Relaxed structures: P6/mmm LaCu2(10-11) on Pmmn Cu3Ge(001)

2 cells of LaCu2(10-11) on 2 of Cu3Ge(001), with [1-210] along [100]; the film is strained by −2.4% and −2.9% in the plane and +4.3% along its normal. The learned potential PET-MAD placed the film on the substrate, for up to three pairs of terminations. DFT then relaxed up to 6 Å on each side of the interface, with the rest of the substrate held and the rest of the film rigid, and the same atoms of each slab alone.

The interface (56 Cu, 12 Ge and 10 La atoms), relaxed in r2SCAN+rVV10:
78
Lattice="4.1576 0 0 0 10.4363 0 0 0 38.4" pbc="T T F"
Cu 2.078 1.308 6.68
Cu 2.078 3.91 6.679
Cu 2.078 6.526 6.68
Cu 2.078 9.129 6.679
Ge 4.157 2.611 7.034
Ge 4.157 7.829 7.034
Cu 0.001 0.002 7.194
Cu 0.001 5.22 7.194
Ge 2.078 0 8.822
Cu 2.076 2.609 8.83
Ge 2.078 5.218 8.822
Cu 2.076 7.828 8.83
Cu 4.156 1.315 9.444
Cu 4.154 3.904 9.443
Cu 4.156 6.533 9.444
Cu 4.154 9.122 9.443
Cu 2.078 1.303 10.992
Cu 2.077 3.916 10.991
Cu 2.078 6.521 10.992
Cu 2.077 9.134 10.991
Cu 0 0 11.702
Ge 0 2.609 11.66
Cu 0 5.218 11.702
Ge 0 7.827 11.66
Ge 2.079 0 13.23
Cu 2.079 2.609 13.188
Ge 2.079 5.218 13.23
Cu 2.079 7.827 13.188
Cu 0.001 3.902 13.909
Cu 0 6.533 13.9
Cu 0 1.279 13.984
Cu 0 9.168 13.997
Cu 2.08 3.904 15.374
Cu 2.079 6.558 15.425
Cu 2.079 1.278 15.475
Cu 2.077 9.145 15.569
Ge 0.003 2.627 16.121
Cu 0.002 5.195 16.087
Ge 4.157 7.8 16.094
Cu 4.156 0.045 16.264
Cu 2.084 2.72 17.602
Ge 2.084 5.269 17.611
Ge 2.087 10.4 18.103
Cu 0.007 6.454 18.222
Cu 0.011 9.003 18.22
Cu 0.008 1.451 18.421
Cu 0.006 3.929 18.492
Cu 2.089 7.856 18.948
Cu 2.087 1.944 19.894
Cu 0.01 7.444 20.347
La 2.087 5.064 20.647
Cu 0.008 2.867 20.848
La 0.009 10.288 20.912
Cu 2.088 8.049 21.409
Cu 0.009 4.414 22.907
Cu 2.088 9.661 23.202
La 2.088 2.317 23.378
La 0.01 7.441 23.562
Cu 2.088 5.287 23.976
Cu 0.009 0.129 24.062
Cu 0.01 1.858 25.799
Cu 2.089 7.076 25.799
La 0.01 4.893 26.283
La 2.089 10.111 26.283
Cu 2.088 2.706 26.763
Cu 0.009 7.924 26.763
Cu 2.091 4.309 28.698
Cu 0.012 9.527 28.698
La 0.01 2.119 28.889
La 2.089 7.337 28.889
Cu 0.011 5.1 29.785
Cu 2.09 10.318 29.785
Cu 2.087 2.021 31.151
Cu 0.009 7.239 31.151
Cu 0.007 3.098 31.638
Cu 2.086 8.316 31.638
La 2.084 5.139 31.896
La 0.005 10.357 31.896

The strained slab of P6/mmm LaCu2(10-11) alone (20 Cu and 10 La atoms), relaxed in r2SCAN+rVV10:
30
Lattice="4.1576 0 0 0 10.4363 0 0 0 25.6" pbc="T T F"
Cu 2.094 1.808 7.072
Cu 0.015 7.026 7.073
La 2.094 4.91 7.275
La 0.015 10.128 7.275
Cu 0.015 2.749 7.765
Cu 2.094 7.968 7.765
Cu 0.016 4.566 9.451
Cu 2.094 9.784 9.452
La 2.095 2.344 10.055
La 0.016 7.562 10.055
Cu 0.016 0.197 10.476
Cu 2.095 5.415 10.476
Cu 0.017 1.927 12.311
Cu 2.096 7.145 12.311
La 0.016 4.962 12.795
La 2.095 10.18 12.795
Cu 2.095 2.774 13.275
Cu 0.016 7.992 13.275
Cu 2.097 4.377 15.209
Cu 0.018 9.595 15.209
La 0.016 2.188 15.401
La 2.095 7.406 15.401
Cu 0.018 5.168 16.296
Cu 2.097 10.387 16.296
Cu 2.094 2.089 17.663
Cu 0.015 7.308 17.663
Cu 0.014 3.166 18.15
Cu 2.092 8.384 18.15
La 2.09 5.208 18.408
La 0.011 10.426 18.408

The interface (56 Cu, 12 Ge and 10 La atoms), relaxed in r2SCAN+rVV10:
78
Lattice="4.1576 0 0 0 10.4363 0 0 0 38.4" pbc="T T F"
Ge 2.078 0.001 6.603
Ge 2.078 5.219 6.603
Cu 2.078 2.61 6.7
Cu 2.078 7.828 6.7
Cu 0 1.285 7.284
Cu 0 3.938 7.286
Cu 0 6.503 7.284
Cu 0 9.156 7.286
Cu 2.078 1.285 8.835
Cu 2.078 3.937 8.835
Cu 2.078 6.503 8.835
Cu 2.078 9.155 8.835
Cu 4.156 0.004 9.538
Ge 0.001 2.612 9.495
Cu 4.156 5.222 9.538
Ge 0.001 7.83 9.495
Cu 2.079 2.609 11.013
Cu 2.079 7.827 11.013
Ge 2.08 -0.001 11.093
Ge 2.08 5.217 11.093
Cu 0 1.298 11.767
Cu 0 3.92 11.767
Cu 0 6.516 11.767
Cu 0 9.138 11.767
Cu 2.079 1.311 13.245
Cu 2.079 3.907 13.245
Cu 2.079 6.529 13.245
Cu 2.079 9.125 13.245
Cu 0 0 14.046
Ge 4.156 2.595 13.965
Cu 0 5.211 13.954
Ge 0 7.854 13.975
Cu 2.075 2.586 15.45
Ge 2.077 5.243 15.541
Cu 2.078 7.867 15.59
Ge 2.076 10.426 15.667
Cu 4.157 6.498 16.119
Cu 4.154 3.88 16.152
Cu 4.153 1.344 16.291
Cu 4.155 9.184 16.327
Cu 2.073 3.946 17.639
Cu 2.073 1.438 17.764
Cu 2.072 9.127 18.053
Ge 4.149 7.668 18.215
Cu 4.151 5.151 18.263
Cu 4.151 0.142 18.53
Ge 4.151 2.675 18.57
Cu 2.07 6.515 18.971
Cu 2.071 0.455 20.002
Cu 4.149 6.048 20.422
La 2.071 3.73 20.709
Cu 4.15 1.487 20.889
La 4.148 8.897 20.996
Cu 2.069 6.672 21.464
Cu 4.148 3.018 22.976
Cu 2.069 8.268 23.278
La 2.069 0.919 23.395
La 4.148 6.047 23.617
Cu 2.07 3.887 24.04
Cu 4.148 9.175 24.137
Cu 4.149 0.485 25.854
Cu 2.07 5.703 25.854
La 4.148 3.52 26.338
La 2.069 8.738 26.338
Cu 2.069 1.333 26.818
Cu 4.148 6.551 26.818
Cu 2.071 2.936 28.753
Cu 4.15 8.154 28.753
La 4.148 0.746 28.944
La 2.069 5.964 28.944
Cu 4.15 3.727 29.839
Cu 2.071 8.945 29.839
Cu 2.068 0.648 31.206
Cu 4.147 5.866 31.206
Cu 4.146 1.725 31.693
Cu 2.067 6.943 31.693
La 2.064 3.766 31.951
La 4.143 8.984 31.951
